Relaxed structures from a DFT study of S at the Σ11 (332)[1-10] symmetric tilt grain boundary in fcc Cu

They can include metastable forms and reference structures, such as a clean host or a free molecule. Learned potentials proposed many of the starting structures, and made any amorphous part.

A periodic cell (247 Cu and 1 S atoms), relaxed in r2SCAN with the first 40 atoms held:
248
Lattice="10.1135 0 0 5.0567 11.8591 0 0 0 24.1077" pbc="T T T"
Cu 1.264 0.145 0.593
Cu 3.793 0.145 0.593
Cu 6.321 0.145 0.593
Cu 8.849 0.145 0.593
Cu 2.528 2.314 0.646
Cu 5.057 2.314 0.646
Cu 7.585 2.314 0.646
Cu 10.113 2.314 0.646
Cu 3.793 4.415 1.07
Cu 6.321 4.415 1.07
Cu 8.849 4.415 1.07
Cu 11.377 4.415 1.07
Cu 5.057 6.715 1.414
Cu 7.585 6.715 1.414
Cu 10.113 6.715 1.414
Cu 12.641 6.715 1.414
Cu 6.321 8.959 1.498
Cu 8.849 8.959 1.498
Cu 11.377 8.959 1.498
Cu 13.906 8.959 1.498
Cu 3.793 3.03 22.609
Cu 6.321 3.03 22.609
Cu 8.849 3.03 22.609
Cu 11.377 3.03 22.609
Cu 2.528 0.786 22.694
Cu 5.057 0.786 22.694
Cu 7.585 0.786 22.694
Cu 10.113 0.786 22.694
Cu 6.321 10.344 23.037
Cu 8.849 10.344 23.037
Cu 11.377 10.344 23.037
Cu 13.906 10.344 23.037
Cu 3.793 6.074 23.515
Cu 6.321 6.074 23.515
Cu 8.849 6.074 23.515
Cu 11.377 6.074 23.515
Cu 5.057 8.244 23.462
Cu 7.585 8.244 23.462
Cu 10.113 8.244 23.462
Cu 12.641 8.244 23.462
Cu 5.056 10.944 2.361
Cu 7.584 10.943 2.361
Cu 10.113 10.942 2.36
Cu 12.641 10.942 2.361
Cu 1.263 1.297 2.699
Cu 3.792 1.296 2.7
Cu 6.32 1.295 2.699
Cu 8.848 1.297 2.698
Cu 2.528 3.437 2.983
Cu 5.056 3.437 2.984
Cu 7.584 3.437 2.983
Cu 10.112 3.437 2.983
Cu 3.792 5.635 3.293
Cu 6.321 5.633 3.297
Cu 8.848 5.635 3.293
Cu 11.377 5.637 3.292
Cu 5.058 7.866 3.578
Cu 7.585 7.866 3.578
Cu 10.114 7.866 3.579
Cu 12.642 7.867 3.578
Cu 6.32 9.919 4.176
Cu 8.848 9.918 4.173
Cu 11.377 9.921 4.179
Cu 13.905 9.919 4.173
Cu 2.527 0.21 4.615
Cu 5.056 0.209 4.615
Cu 7.584 0.209 4.615
Cu 10.112 0.21 4.615
Cu 1.264 2.387 4.922
Cu 3.792 2.387 4.924
Cu 6.321 2.388 4.919
Cu 8.85 2.387 4.922
Cu 2.527 4.566 5.207
Cu 5.053 4.563 5.213
Cu 7.589 4.563 5.212
Cu 10.116 4.566 5.205
Cu 3.795 6.759 5.512
Cu 6.322 6.755 5.512
Cu 8.848 6.758 5.51
Cu 11.379 6.758 5.513
Cu 5.056 8.87 6.014
Cu 7.585 8.871 6.013
Cu 10.113 8.873 6.015
Cu 12.642 8.872 6.016
Cu 6.319 10.977 6.526
Cu 8.852 10.975 6.525
Cu 11.377 10.977 6.54
Cu 13.901 10.975 6.526
Cu 2.528 1.307 6.85
Cu 5.059 1.311 6.844
Cu 7.584 1.312 6.844
Cu 10.115 1.307 6.849
Cu 3.788 3.488 7.146
Cu 6.322 3.493 7.136
Cu 8.857 3.489 7.144
Cu 11.379 3.496 7.139
Cu 2.535 5.674 7.427
Cu 5.057 5.666 7.435
Cu 7.585 5.666 7.433
Cu 10.108 5.673 7.425
Cu 3.793 7.822 7.849
Cu 6.321 7.815 7.843
Cu 8.848 7.821 7.847
Cu 11.377 7.818 7.844
Cu 5.055 9.858 8.46
Cu 7.582 9.857 8.457
Cu 10.113 9.86 8.483
Cu 12.637 9.859 8.484
Cu 3.803 0.229 8.748
Cu 8.837 0.228 8.749
Cu 1.263 0.206 8.76
Cu 6.32 0.247 8.757
Cu 2.539 2.444 9.065
Cu 10.103 2.444 9.063
Cu 5.058 2.455 9.07
Cu 7.585 2.455 9.07
Cu 11.376 4.637 9.338
Cu 3.787 4.597 9.368
Cu 6.319 4.596 9.363
Cu 8.852 4.598 9.367
Cu 5.058 6.813 9.666
Cu 7.583 6.812 9.665
Cu 10.114 6.819 9.667
Cu 12.641 6.821 9.668
Cu 3.781 8.74 10.615
Cu 8.857 8.74 10.616
Cu 6.32 8.762 10.587
Cu 11.376 8.79 10.578
Cu 5.016 10.941 10.618
Cu 7.629 10.942 10.617
Cu 10.121 11.036 10.639
Cu 12.638 11.035 10.641
Cu 3.829 1.479 10.984
Cu 6.324 1.506 10.986
Cu 8.819 1.483 10.99
S 1.261 1.752 10.987
Cu 5.06 3.61 11.434
Cu 7.583 3.61 11.434
Cu 2.554 3.637 11.473
Cu 10.088 3.64 11.476
Cu 3.793 5.793 11.46
Cu 6.323 5.792 11.457
Cu 8.852 5.794 11.46
Cu 11.38 5.797 11.458
Cu 6.322 11.847 12.508
Cu 8.866 11.677 12.644
Cu 11.379 11.702 12.641
Cu 13.892 11.678 12.645
Cu 10.12 9.535 12.715
Cu 12.636 9.535 12.716
Cu 5.071 9.574 12.712
Cu 7.57 9.575 12.711
Cu 11.376 7.444 13.139
Cu 3.8 7.464 13.125
Cu 6.318 7.46 13.12
Cu 8.836 7.464 13.125
Cu 2.534 5.185 13.484
Cu 5.062 5.176 13.475
Cu 7.583 5.175 13.475
Cu 10.11 5.186 13.485
Cu 6.323 2.94 13.594
Cu 3.807 2.958 13.641
Cu 8.838 2.955 13.636
Cu 11.378 2.992 13.727
Cu 2.534 0.924 14.395
Cu 5.056 0.927 14.397
Cu 7.586 0.926 14.397
Cu 10.109 0.925 14.394
Cu 6.32 10.62 14.681
Cu 8.851 10.571 14.764
Cu 11.377 10.57 14.755
Cu 13.903 10.572 14.764
Cu 5.063 8.445 15.038
Cu 7.577 8.446 15.037
Cu 10.11 8.428 15.047
Cu 12.645 8.428 15.047
Cu 3.798 6.245 15.363
Cu 6.32 6.245 15.359
Cu 8.842 6.246 15.363
Cu 11.377 6.241 15.371
Cu 2.538 4.033 15.678
Cu 5.064 4.024 15.663
Cu 7.579 4.025 15.663
Cu 10.104 4.034 15.677
Cu 1.264 1.952 16.218
Cu 3.793 1.951 16.223
Cu 6.322 1.95 16.22
Cu 8.849 1.952 16.222
Cu 5.06 11.659 16.659
Cu 7.585 11.659 16.66
Cu 10.113 11.66 16.664
Cu 12.643 11.66 16.664
Cu 6.323 9.495 16.948
Cu 8.851 9.476 16.979
Cu 11.38 9.474 16.976
Cu 13.908 9.475 16.978
Cu 5.059 7.302 17.271
Cu 7.583 7.303 17.271
Cu 10.112 7.295 17.278
Cu 12.644 7.294 17.278
Cu 3.797 5.108 17.595
Cu 6.322 5.113 17.593
Cu 8.847 5.109 17.595
Cu 11.378 5.107 17.599
Cu 2.529 2.983 18.077
Cu 5.058 2.984 18.074
Cu 7.585 2.984 18.074
Cu 10.114 2.983 18.077
Cu 1.263 0.875 18.579
Cu 3.791 0.875 18.583
Cu 6.32 0.876 18.583
Cu 8.848 0.875 18.582
Cu 5.058 10.541 18.893
Cu 7.586 10.541 18.893
Cu 10.113 10.541 18.894
Cu 12.642 10.541 18.893
Cu 3.791 8.359 19.195
Cu 6.319 8.366 19.181
Cu 8.847 8.359 19.194
Cu 11.376 8.358 19.195
Cu 5.054 6.181 19.504
Cu 7.583 6.181 19.505
Cu 10.111 6.177 19.509
Cu 12.64 6.177 19.508
Cu 3.793 4.017 19.922
Cu 6.32 4.019 19.918
Cu 8.848 4.017 19.922
Cu 11.377 4.016 19.924
Cu 2.527 1.963 20.53
Cu 5.056 1.964 20.53
Cu 7.583 1.965 20.53
Cu 10.112 1.963 20.529
Cu 6.321 11.592 20.805
Cu 8.85 11.592 20.808
Cu 11.378 11.592 20.807
Cu 13.906 11.592 20.807
Cu 5.057 9.392 21.122
Cu 7.584 9.392 21.122
Cu 10.113 9.393 21.121
Cu 12.642 9.394 21.121
Cu 3.792 7.249 21.418
Cu 6.32 7.25 21.412
Cu 8.849 7.249 21.418
Cu 11.377 7.248 21.419
Cu 2.529 5.02 21.747
Cu 5.057 5.021 21.745
Cu 7.584 5.021 21.745
Cu 10.113 5.02 21.747

A periodic cell (247 Cu and 1 S atoms), relaxed in r2SCAN with the first 40 atoms held:
248
Lattice="10.1135 0 0 5.0567 11.8591 0 0 0 24.1077" pbc="T T T"
Cu 1.264 0.145 0.593
Cu 3.793 0.145 0.593
Cu 6.321 0.145 0.593
Cu 8.849 0.145 0.593
Cu 2.528 2.314 0.646
Cu 5.057 2.314 0.646
Cu 7.585 2.314 0.646
Cu 10.113 2.314 0.646
Cu 3.793 4.415 1.07
Cu 6.321 4.415 1.07
Cu 8.849 4.415 1.07
Cu 11.377 4.415 1.07
Cu 5.057 6.715 1.414
Cu 7.585 6.715 1.414
Cu 10.113 6.715 1.414
Cu 12.641 6.715 1.414
Cu 6.321 8.959 1.498
Cu 8.849 8.959 1.498
Cu 11.377 8.959 1.498
Cu 13.906 8.959 1.498
Cu 3.793 3.03 22.609
Cu 6.321 3.03 22.609
Cu 8.849 3.03 22.609
Cu 11.377 3.03 22.609
Cu 2.528 0.786 22.694
Cu 5.057 0.786 22.694
Cu 7.585 0.786 22.694
Cu 10.113 0.786 22.694
Cu 6.321 10.344 23.037
Cu 8.849 10.344 23.037
Cu 11.377 10.344 23.037
Cu 13.906 10.344 23.037
Cu 3.793 6.074 23.515
Cu 6.321 6.074 23.515
Cu 8.849 6.074 23.515
Cu 11.377 6.074 23.515
Cu 5.057 8.244 23.462
Cu 7.585 8.244 23.462
Cu 10.113 8.244 23.462
Cu 12.641 8.244 23.462
Cu 5.059 10.946 2.366
Cu 7.584 10.945 2.366
Cu 10.113 10.946 2.363
Cu 12.643 10.947 2.363
Cu 1.264 1.311 2.698
Cu 3.792 1.31 2.695
Cu 6.322 1.31 2.694
Cu 8.85 1.31 2.695
Cu 2.527 3.454 2.985
Cu 5.056 3.453 2.985
Cu 7.584 3.454 2.985
Cu 10.113 3.454 2.985
Cu 3.792 5.654 3.299
Cu 6.32 5.653 3.297
Cu 8.849 5.654 3.298
Cu 11.377 5.654 3.299
Cu 5.057 7.884 3.579
Cu 7.586 7.884 3.577
Cu 10.114 7.884 3.58
Cu 12.643 7.884 3.581
Cu 6.322 9.933 4.195
Cu 8.85 9.935 4.188
Cu 11.378 9.938 4.186
Cu 13.907 9.935 4.187
Cu 2.529 0.232 4.609
Cu 5.057 0.233 4.609
Cu 7.586 0.233 4.609
Cu 10.114 0.233 4.611
Cu 1.264 2.418 4.924
Cu 3.791 2.414 4.915
Cu 6.321 2.414 4.916
Cu 8.85 2.415 4.915
Cu 2.528 4.598 5.214
Cu 5.057 4.597 5.211
Cu 7.586 4.597 5.211
Cu 10.114 4.599 5.213
Cu 3.793 6.788 5.527
Cu 6.323 6.792 5.516
Cu 8.853 6.789 5.524
Cu 11.379 6.789 5.526
Cu 5.053 8.894 6.037
Cu 7.592 8.893 6.038
Cu 10.119 8.897 6.032
Cu 12.642 8.897 6.033
Cu 6.322 11.011 6.526
Cu 8.85 11.011 6.524
Cu 11.38 11.014 6.525
Cu 13.908 11.012 6.526
Cu 2.53 1.347 6.837
Cu 5.057 1.346 6.836
Cu 7.587 1.347 6.837
Cu 10.115 1.347 6.838
Cu 3.796 3.528 7.13
Cu 6.323 3.529 7.135
Cu 8.849 3.528 7.13
Cu 11.379 3.534 7.143
Cu 5.064 5.713 7.438
Cu 7.584 5.715 7.438
Cu 2.531 5.712 7.452
Cu 10.117 5.712 7.453
Cu 3.784 7.857 7.89
Cu 6.322 7.863 7.875
Cu 8.863 7.857 7.89
Cu 11.38 7.862 7.891
Cu 5.059 9.919 8.467
Cu 7.585 9.917 8.467
Cu 10.109 9.927 8.462
Cu 12.647 9.928 8.461
Cu 1.265 0.285 8.746
Cu 3.789 0.287 8.747
Cu 6.321 0.287 8.746
Cu 8.854 0.288 8.747
Cu 2.533 2.486 9.066
Cu 5.06 2.479 9.067
Cu 7.584 2.478 9.068
Cu 10.11 2.486 9.068
Cu 3.818 4.625 9.343
Cu 8.824 4.624 9.344
Cu 6.321 4.625 9.358
Cu 11.379 4.618 9.355
Cu 5.059 6.852 9.697
Cu 7.583 6.854 9.696
Cu 10.117 6.856 9.73
Cu 12.644 6.855 9.729
Cu 8.846 8.849 10.549
Cu 3.795 8.853 10.546
Cu 6.32 8.851 10.54
Cu 11.379 8.928 10.492
Cu 5.061 11.085 10.636
Cu 7.583 11.084 10.636
Cu 10.104 11.103 10.634
Cu 12.653 11.104 10.634
Cu 1.267 1.506 10.972
Cu 3.792 1.51 10.984
Cu 6.324 1.506 10.981
Cu 8.857 1.512 10.984
Cu 2.548 3.582 11.417
Cu 5.067 3.597 11.416
Cu 7.58 3.598 11.416
Cu 10.098 3.585 11.421
S 11.381 5.703 11.467
Cu 3.851 5.768 11.471
Cu 6.321 5.778 11.468
Cu 8.791 5.772 11.47
Cu 6.321 11.716 12.647
Cu 8.851 11.705 12.648
Cu 11.378 11.71 12.645
Cu 13.906 11.706 12.647
Cu 5.061 9.547 12.694
Cu 7.581 9.545 12.695
Cu 10.118 9.534 12.682
Cu 12.639 9.535 12.682
Cu 11.375 7.405 13.047
Cu 6.32 7.44 13.131
Cu 8.819 7.449 13.132
Cu 3.822 7.451 13.129
Cu 2.546 5.124 13.482
Cu 5.063 5.126 13.482
Cu 7.575 5.127 13.48
Cu 10.09 5.127 13.482
Cu 1.266 2.871 13.594
Cu 3.792 2.882 13.557
Cu 6.323 2.884 13.571
Cu 8.852 2.881 13.557
Cu 2.533 0.889 14.428
Cu 5.056 0.899 14.42
Cu 7.587 0.898 14.42
Cu 10.111 0.889 14.429
Cu 8.853 10.537 14.749
Cu 11.377 10.548 14.747
Cu 13.901 10.537 14.748
Cu 6.321 10.542 14.751
Cu 5.06 8.405 15.05
Cu 7.58 8.406 15.05
Cu 10.124 8.388 15.007
Cu 12.629 8.388 15.006
Cu 11.375 6.199 15.342
Cu 3.791 6.205 15.352
Cu 6.32 6.201 15.362
Cu 8.847 6.205 15.351
Cu 2.529 3.972 15.635
Cu 5.061 3.969 15.645
Cu 7.584 3.969 15.643
Cu 10.116 3.972 15.633
Cu 1.266 1.913 16.242
Cu 3.795 1.917 16.241
Cu 6.322 1.913 16.242
Cu 8.85 1.916 16.241
Cu 5.057 11.62 16.672
Cu 7.587 11.62 16.671
Cu 10.114 11.622 16.668
Cu 12.644 11.621 16.668
Cu 6.322 9.446 16.981
Cu 8.857 9.439 16.965
Cu 11.379 9.439 16.961
Cu 13.901 9.437 16.965
Cu 5.055 7.262 17.27
Cu 7.587 7.262 17.269
Cu 10.115 7.263 17.259
Cu 12.639 7.263 17.26
Cu 3.794 5.071 17.579
Cu 6.322 5.071 17.582
Cu 8.851 5.072 17.576
Cu 11.38 5.073 17.578
Cu 2.529 2.963 18.078
Cu 5.058 2.959 18.084
Cu 7.585 2.959 18.083
Cu 10.114 2.962 18.078
Cu 1.264 0.849 18.59
Cu 3.792 0.849 18.588
Cu 6.321 0.847 18.587
Cu 8.849 0.848 18.588
Cu 5.054 10.513 18.896
Cu 7.587 10.513 18.896
Cu 10.114 10.513 18.893
Cu 12.641 10.513 18.894
Cu 3.789 8.333 19.187
Cu 6.319 8.331 19.19
Cu 8.85 8.334 19.187
Cu 11.376 8.334 19.184
Cu 5.055 6.153 19.499
Cu 7.585 6.153 19.498
Cu 10.112 6.154 19.493
Cu 12.641 6.154 19.494
Cu 3.792 4 19.926
Cu 6.32 4.002 19.926
Cu 8.85 4.002 19.924
Cu 11.377 3.999 19.924
Cu 2.527 1.949 20.528
Cu 5.056 1.948 20.529
Cu 7.584 1.948 20.529
Cu 10.112 1.949 20.528
Cu 6.32 11.574 20.81
Cu 8.849 11.577 20.811
Cu 11.377 11.577 20.809
Cu 13.906 11.577 20.81
Cu 5.056 9.376 21.122
Cu 7.584 9.377 21.122
Cu 10.113 9.377 21.122
Cu 12.641 9.378 21.122
Cu 3.792 7.235 21.411
Cu 6.321 7.234 21.412
Cu 8.85 7.235 21.411
Cu 11.378 7.235 21.409
Cu 2.528 5.016 21.744
Cu 5.056 5.015 21.747
Cu 7.585 5.015 21.746
Cu 10.114 5.016 21.744

A periodic cell (248 Cu and 1 S atoms), relaxed in r2SCAN with the first 40 atoms held:
249
Lattice="10.1135 0 0 5.0567 11.8591 0 0 0 24.1077" pbc="T T T"
Cu 1.264 0.145 0.593
Cu 3.793 0.145 0.593
Cu 6.321 0.145 0.593
Cu 8.849 0.145 0.593
Cu 2.528 2.314 0.646
Cu 5.057 2.314 0.646
Cu 7.585 2.314 0.646
Cu 10.113 2.314 0.646
Cu 3.793 4.415 1.07
Cu 6.321 4.415 1.07
Cu 8.849 4.415 1.07
Cu 11.377 4.415 1.07
Cu 5.057 6.715 1.414
Cu 7.585 6.715 1.414
Cu 10.113 6.715 1.414
Cu 12.641 6.715 1.414
Cu 6.321 8.959 1.498
Cu 8.849 8.959 1.498
Cu 11.377 8.959 1.498
Cu 13.906 8.959 1.498
Cu 3.793 3.03 22.609
Cu 6.321 3.03 22.609
Cu 8.849 3.03 22.609
Cu 11.377 3.03 22.609
Cu 2.528 0.786 22.694
Cu 5.057 0.786 22.694
Cu 7.585 0.786 22.694
Cu 10.113 0.786 22.694
Cu 6.321 10.344 23.037
Cu 8.849 10.344 23.037
Cu 11.377 10.344 23.037
Cu 13.906 10.344 23.037
Cu 3.793 6.074 23.515
Cu 6.321 6.074 23.515
Cu 8.849 6.074 23.515
Cu 11.377 6.074 23.515
Cu 5.057 8.244 23.462
Cu 7.585 8.244 23.462
Cu 10.113 8.244 23.462
Cu 12.641 8.244 23.462
Cu 5.057 10.94 2.351
Cu 7.586 10.941 2.354
Cu 10.113 10.942 2.358
Cu 12.64 10.941 2.353
Cu 1.266 1.301 2.686
Cu 3.794 1.299 2.692
Cu 6.32 1.299 2.692
Cu 8.849 1.301 2.685
Cu 2.529 3.44 2.975
Cu 5.057 3.441 2.975
Cu 7.583 3.44 2.975
Cu 10.113 3.44 2.973
Cu 3.792 5.639 3.286
Cu 6.321 5.638 3.286
Cu 8.85 5.641 3.286
Cu 11.377 5.64 3.287
Cu 5.058 7.861 3.575
Cu 7.588 7.866 3.574
Cu 10.115 7.871 3.575
Cu 12.641 7.866 3.574
Cu 6.321 9.913 4.161
Cu 8.849 9.922 4.174
Cu 11.377 9.922 4.174
Cu 13.904 9.913 4.161
Cu 2.528 0.212 4.595
Cu 5.056 0.213 4.608
Cu 7.584 0.212 4.592
Cu 10.112 0.21 4.586
Cu 1.265 2.393 4.898
Cu 3.795 2.394 4.906
Cu 6.318 2.395 4.905
Cu 8.848 2.393 4.897
Cu 2.529 4.576 5.193
Cu 5.058 4.575 5.194
Cu 7.586 4.575 5.192
Cu 10.114 4.575 5.19
Cu 3.793 6.758 5.507
Cu 6.326 6.757 5.507
Cu 8.854 6.762 5.508
Cu 11.377 6.762 5.508
Cu 5.058 8.863 5.999
Cu 7.59 8.868 6.008
Cu 10.114 8.878 6.016
Cu 12.639 8.867 6.008
Cu 6.322 10.969 6.486
Cu 8.849 10.986 6.522
Cu 11.381 10.985 6.521
Cu 13.906 10.969 6.485
Cu 2.534 1.317 6.811
Cu 5.06 1.323 6.833
Cu 7.585 1.316 6.808
Cu 10.115 1.311 6.797
Cu 3.8 3.511 7.111
Cu 6.322 3.511 7.109
Cu 8.852 3.504 7.099
Cu 11.383 3.504 7.101
Cu 2.53 5.675 7.426
Cu 5.061 5.678 7.424
Cu 7.591 5.674 7.426
Cu 10.117 5.671 7.421
Cu 3.793 7.818 7.839
Cu 6.326 7.819 7.839
Cu 11.375 7.82 7.85
Cu 8.857 7.82 7.85
Cu 5.057 9.853 8.429
Cu 7.589 9.862 8.448
Cu 12.639 9.861 8.448
Cu 10.115 9.879 8.464
Cu 1.266 0.214 8.679
Cu 8.85 0.211 8.677
Cu 3.794 0.256 8.741
Cu 6.323 0.256 8.74
Cu 2.557 2.478 9.01
Cu 5.061 2.475 9.043
Cu 7.566 2.477 9.008
Cu 10.119 2.454 8.995
Cu 8.844 4.598 9.34
Cu 11.389 4.6 9.34
Cu 3.8 4.611 9.355
Cu 6.319 4.61 9.354
Cu 5.058 6.822 9.665
Cu 7.585 6.816 9.666
Cu 10.115 6.802 9.67
Cu 12.646 6.818 9.667
Cu 3.788 8.779 10.569
Cu 6.325 8.778 10.569
Cu 8.854 8.774 10.556
Cu 11.372 8.774 10.558
Cu 5.058 10.978 10.584
Cu 7.607 11.006 10.606
Cu 10.115 11.032 10.621
Cu 12.623 11.005 10.606
Cu 1.384 1.413 10.788
Cu 8.744 1.41 10.783
Cu 3.83 1.498 10.954
Cu 6.297 1.498 10.953
Cu 10.118 3.653 11.315
Cu 2.556 3.607 11.416
Cu 5.061 3.608 11.429
Cu 7.566 3.606 11.415
Cu 3.801 5.793 11.458
Cu 6.319 5.792 11.457
Cu 8.844 5.777 11.457
Cu 11.39 5.777 11.458
S 10.116 1.706 12.529
Cu 6.375 11.625 12.623
Cu 13.852 11.627 12.624
Cu 8.86 11.7 12.624
Cu 11.366 11.7 12.625
Cu 5.056 9.504 12.705
Cu 7.594 9.52 12.7
Cu 10.114 9.526 12.688
Cu 12.634 9.52 12.698
Cu 3.788 7.431 13.146
Cu 6.322 7.43 13.145
Cu 8.845 7.44 13.124
Cu 11.379 7.441 13.125
Cu 2.547 5.178 13.483
Cu 5.059 5.166 13.482
Cu 7.572 5.175 13.482
Cu 10.116 5.206 13.489
Cu 3.809 2.933 13.605
Cu 6.311 2.932 13.604
Cu 1.33 3.056 13.816
Cu 8.79 3.052 13.822
Cu 2.554 0.892 14.438
Cu 5.057 0.914 14.402
Cu 7.561 0.893 14.438
Cu 10.113 0.788 14.566
Cu 8.852 10.549 14.739
Cu 11.375 10.55 14.741
Cu 6.333 10.514 14.764
Cu 13.893 10.513 14.764
Cu 10.113 8.412 15.038
Cu 5.056 8.398 15.061
Cu 7.591 8.399 15.054
Cu 12.634 8.398 15.054
Cu 3.799 6.226 15.383
Cu 6.315 6.225 15.383
Cu 8.846 6.224 15.377
Cu 11.381 6.223 15.378
Cu 2.547 4.032 15.71
Cu 5.057 4.015 15.674
Cu 7.566 4.032 15.708
Cu 10.114 4.047 15.75
Cu 3.796 1.944 16.238
Cu 6.317 1.944 16.238
Cu 1.274 1.943 16.277
Cu 8.84 1.945 16.276
Cu 5.057 11.613 16.721
Cu 7.582 11.636 16.672
Cu 10.115 11.644 16.656
Cu 12.647 11.637 16.672
Cu 6.326 9.445 16.991
Cu 13.905 9.444 16.99
Cu 8.852 9.463 16.972
Cu 11.38 9.463 16.973
Cu 5.057 7.279 17.297
Cu 7.587 7.277 17.288
Cu 10.114 7.283 17.28
Cu 12.642 7.276 17.289
Cu 3.797 5.096 17.618
Cu 6.32 5.097 17.617
Cu 8.845 5.104 17.633
Cu 11.385 5.103 17.633
Cu 2.535 2.976 18.107
Cu 5.057 2.974 18.091
Cu 7.579 2.977 18.106
Cu 10.115 2.977 18.117
Cu 1.267 0.861 18.609
Cu 3.792 0.859 18.583
Cu 6.321 0.86 18.582
Cu 8.847 0.862 18.608
Cu 5.058 10.518 18.917
Cu 7.585 10.529 18.899
Cu 10.114 10.53 18.892
Cu 12.645 10.528 18.899
Cu 3.791 8.344 19.206
Cu 6.322 8.343 19.206
Cu 8.85 8.351 19.195
Cu 11.377 8.351 19.195
Cu 5.057 6.167 19.522
Cu 7.583 6.172 19.526
Cu 10.113 6.175 19.523
Cu 12.644 6.172 19.527
Cu 3.796 4.01 19.944
Cu 6.318 4.009 19.943
Cu 8.847 4.011 19.947
Cu 11.38 4.011 19.948
Cu 2.531 1.954 20.538
Cu 5.056 1.951 20.528
Cu 7.582 1.953 20.536
Cu 10.114 1.956 20.541
Cu 6.322 11.581 20.82
Cu 8.85 11.584 20.81
Cu 11.378 11.584 20.809
Cu 13.907 11.581 20.819
Cu 5.057 9.382 21.132
Cu 7.585 9.388 21.124
Cu 10.113 9.389 21.123
Cu 12.641 9.388 21.125
Cu 3.792 7.246 21.425
Cu 6.32 7.245 21.426
Cu 8.848 7.249 21.423
Cu 11.377 7.249 21.423
Cu 2.53 5.019 21.758
Cu 5.056 5.019 21.759
Cu 7.583 5.02 21.758
Cu 10.113 5.021 21.757
